Relaxed structures: Fm-3m Al(111) on I222 Ag2BaSnSe4(001)

15 cells of Al(111) on 2 of Ag2BaSnSe4(001), with [13-4] along [110]; the film is strained by +2.3% and +1.5% in the plane and −1.4% along its normal. The learned potential PET-MAD placed the film on the substrate, for up to three pairs of terminations. DFT then relaxed up to 6 Å on each side of the interface, with the rest of the substrate held and the rest of the film rigid, and the same atoms of each slab alone.

The interface (Ag24Al90Ba12Se48Sn12), relaxed in r2SCAN+rVV10:
186
Lattice="7.139 7.4785 0 -7.139 7.4785 0 0 0 50.4" pbc="T T F"
Se -5.154 5.999 6.594
Se 1.985 5.999 6.594
Se -2.003 8.983 6.597
Se 5.136 8.983 6.597
Ag -0.009 0.016 6.747
Ag -0.009 7.494 6.747
Sn -3.577 7.487 7.92
Sn 3.562 7.487 7.92
Ba -0.003 3.743 8.207
Ba -0.003 11.222 8.207
Se -2.147 6.001 9.464
Se 4.992 6.001 9.464
Se -4.997 8.972 9.475
Se 2.142 8.972 9.475
Ag 0.001 0.003 9.671
Ag 0.001 7.482 9.671
Ag -3.568 3.747 10.71
Ag 3.571 3.747 10.71
Se -1.463 2.244 10.804
Se 1.458 5.241 10.803
Se -1.463 9.723 10.804
Se 1.458 12.72 10.803
Sn 0 3.739 12.237
Ba -3.569 7.479 12.237
Ba 3.569 7.479 12.237
Sn 0 11.218 12.237
Se 1.465 2.261 13.689
Ag -3.569 3.739 13.728
Ag 3.569 3.739 13.728
Se -1.465 5.218 13.689
Se 1.465 9.739 13.689
Se -1.465 12.696 13.689
Ag 0 0 14.92
Ag 0 7.479 14.92
Se -5.034 6 14.959
Se 2.105 6 14.959
Se -2.105 8.957 14.959
Se 5.034 8.957 14.959
Ba 0 3.739 16.411
Sn -3.569 7.479 16.411
Sn 3.569 7.479 16.411
Ba 0 11.218 16.411
Ag 0 0 17.903
Se -2.105 6 17.864
Se 5.034 6 17.864
Ag 0 7.479 17.903
Se -5.034 8.957 17.864
Se 2.105 8.957 17.864
Se -1.465 2.261 19.133
Ag -3.569 3.739 19.094
Ag 3.569 3.739 19.094
Se 1.465 5.218 19.133
Se -1.465 9.739 19.133
Se 1.465 12.696 19.133
Sn 0 3.739 20.586
Ba -3.569 7.479 20.586
Ba 3.569 7.479 20.586
Sn 0 11.218 20.586
Se 1.465 2.261 22.039
Se -1.465 5.218 22.039
Se 1.465 9.739 22.039
Se -1.465 12.696 22.039
Ag -3.569 3.739 22.078
Ag 3.569 3.739 22.078
Ag 0 0 23.269
Se -5.034 6 23.308
Se 2.105 6 23.308
Ag 0 7.479 23.269
Se -2.105 8.957 23.308
Se 5.034 8.957 23.308
Ba 0 3.739 24.761
Sn -3.569 7.479 24.761
Sn 3.569 7.479 24.761
Ba 0 11.218 24.761
Se 1.986 8.993 26.063
Se 4.948 5.945 26.234
Se -2.081 5.976 26.212
Se -4.959 9.032 26.191
Ag -7.102 7.443 26.333
Ag -0.153 7.632 26.255
Se -1.589 2.103 27.162
Ag 3.47 11.221 27.317
Ag -3.456 11.152 27.502
Se 1.433 12.869 27.49
Se -1.271 9.843 27.737
Se 1.433 4.942 27.752
Ba 3.148 7.48 28.621
Ba -3.442 7.558 28.787
Sn -0.515 3.609 28.941
Sn -0.012 11.599 29.347
Se 2.364 10.294 29.892
Se 1.2 1.9 30.146
Ag 2.8 4.208 30.232
Ag -2.56 4.319 30.518
Se -0.292 7.311 30.616
Se 5.535 7.202 30.709
Al 2.592 10.662 32.334
Al -0.106 0.722 32.392
Al 1.171 3.187 32.384
Al -0.329 5.517 32.368
Al 2.548 5.653 32.437
Al 1.22 8.207 32.434
Al -1.781 8.258 32.415
Al -3.092 10.649 32.421
Al -3.211 5.746 32.539
Al -4.509 8.134 32.547
Al 3.955 8.148 32.488
Al -0.273 10.682 32.483
Al -1.686 13.022 32.518
Al 1.178 13.139 32.546
Al -1.67 3.063 32.611
Al 1.147 1.536 34.731
Al -3.152 3.99 34.749
Al 2.568 4.007 34.709
Al -1.697 6.508 34.702
Al 1.111 6.498 34.678
Al 3.994 6.462 34.707
Al -0.288 8.951 34.714
Al -0.291 13.987 34.727
Al -0.293 3.986 34.781
Al -4.567 6.478 34.796
Al 5.437 8.889 34.756
Al -3.134 8.998 34.795
Al 2.568 9.021 34.763
Al -1.71 11.429 34.777
Al 1.162 11.461 34.752
Al -0.282 2.336 36.996
Al -4.565 4.828 36.996
Al -1.71 4.828 36.996
Al 1.146 4.828 36.996
Al 4.001 4.828 36.996
Al -5.993 7.321 36.996
Al -3.137 7.321 36.996
Al -0.282 7.321 36.996
Al 2.574 7.321 36.996
Al 5.429 7.321 36.996
Al -4.565 9.814 36.996
Al -1.71 9.814 36.996
Al 1.146 9.814 36.996
Al 4.001 9.814 36.996
Al -0.282 12.307 36.996
Al -0.282 0.674 39.261
Al -1.71 3.166 39.261
Al 1.146 3.166 39.261
Al -3.138 5.659 39.261
Al -0.282 5.659 39.261
Al 2.574 5.659 39.261
Al -4.565 8.152 39.261
Al -1.71 8.152 39.261
Al 1.146 8.152 39.261
Al 4.001 8.152 39.261
Al -3.137 10.645 39.261
Al -0.282 10.645 39.261
Al 2.574 10.645 39.261
Al -1.71 13.138 39.261
Al 1.146 13.138 39.261
Al 1.148 1.509 41.523
Al -3.135 4.002 41.523
Al -0.28 4.002 41.523
Al 2.576 4.002 41.523
Al -4.563 6.495 41.523
Al -1.708 6.495 41.523
Al 1.148 6.495 41.523
Al 4.003 6.495 41.523
Al -3.135 8.988 41.523
Al -0.28 8.988 41.523
Al 2.576 8.988 41.523
Al 5.431 8.988 41.523
Al -1.708 11.481 41.523
Al 1.148 11.48 41.523
Al -0.28 13.973 41.523
Al -0.281 2.346 43.815
Al -4.565 4.839 43.815
Al -1.709 4.839 43.815
Al 1.146 4.839 43.815
Al 4.002 4.839 43.815
Al -5.992 7.332 43.815
Al -3.137 7.332 43.815
Al -0.281 7.332 43.815
Al 2.574 7.332 43.815
Al 5.43 7.332 43.815
Al -4.565 9.825 43.815
Al -1.709 9.825 43.815
Al 1.146 9.825 43.815
Al 4.002 9.825 43.815
Al -0.281 12.318 43.815

The strained slab of Fm-3m Al(111) alone (Al90), relaxed in r2SCAN+rVV10:
90
Lattice="7.139 7.4785 0 -7.139 7.4785 0 0 0 25.6" pbc="T T F"
Al -0.299 0.648 7.118
Al -1.727 3.141 7.118
Al 1.128 3.141 7.118
Al -3.155 5.634 7.118
Al -0.299 5.634 7.118
Al 2.556 5.634 7.118
Al -4.583 8.127 7.118
Al -1.727 8.127 7.118
Al 1.128 8.127 7.118
Al 3.984 8.127 7.118
Al -3.155 10.619 7.118
Al -0.299 10.619 7.118
Al 2.556 10.619 7.118
Al -1.727 13.112 7.118
Al 1.128 13.112 7.118
Al 1.128 1.488 9.424
Al -3.155 3.98 9.424
Al -0.3 3.98 9.424
Al 2.556 3.98 9.424
Al -4.583 6.473 9.424
Al -1.727 6.473 9.424
Al 1.128 6.473 9.424
Al 3.984 6.473 9.424
Al -3.155 8.966 9.424
Al -0.3 8.966 9.424
Al 2.556 8.966 9.424
Al 5.411 8.966 9.424
Al -1.727 11.459 9.424
Al 1.128 11.459 9.424
Al -0.3 13.952 9.424
Al -0.299 2.333 11.666
Al -4.582 4.826 11.666
Al -1.727 4.826 11.666
Al 1.129 4.826 11.666
Al 3.984 4.826 11.666
Al -6.01 7.319 11.666
Al -3.155 7.319 11.666
Al -0.299 7.319 11.666
Al 2.556 7.319 11.666
Al 5.412 7.319 11.666
Al -4.582 9.811 11.666
Al -1.727 9.811 11.666
Al 1.129 9.811 11.666
Al 3.984 9.811 11.666
Al -0.299 12.304 11.666
Al -0.299 0.671 13.932
Al -1.727 3.164 13.932
Al 1.129 3.164 13.932
Al -3.155 5.657 13.932
Al -0.299 5.657 13.932
Al 2.556 5.657 13.932
Al -4.582 8.149 13.932
Al -1.727 8.149 13.932
Al 1.129 8.149 13.932
Al 3.984 8.149 13.932
Al -3.155 10.642 13.932
Al -0.299 10.642 13.932
Al 2.556 10.642 13.932
Al -1.727 13.135 13.932
Al 1.129 13.135 13.932
Al 1.131 1.506 16.194
Al -3.153 3.999 16.194
Al -0.297 3.999 16.194
Al 2.558 3.999 16.194
Al -4.58 6.492 16.194
Al -1.725 6.492 16.194
Al 1.131 6.492 16.194
Al 3.986 6.492 16.194
Al -3.153 8.985 16.194
Al -0.297 8.985 16.194
Al 2.559 8.985 16.194
Al 5.414 8.985 16.194
Al -1.725 11.478 16.194
Al 1.131 11.478 16.194
Al -0.297 13.971 16.194
Al -0.299 2.344 18.486
Al -4.582 4.837 18.486
Al -1.726 4.837 18.486
Al 1.129 4.837 18.486
Al 3.985 4.837 18.486
Al -6.01 7.329 18.486
Al -3.154 7.329 18.486
Al -0.299 7.329 18.486
Al 2.557 7.329 18.486
Al 5.413 7.329 18.486
Al -4.582 9.822 18.486
Al -1.726 9.822 18.486
Al 1.129 9.822 18.486
Al 3.985 9.822 18.486
Al -0.299 12.315 18.486
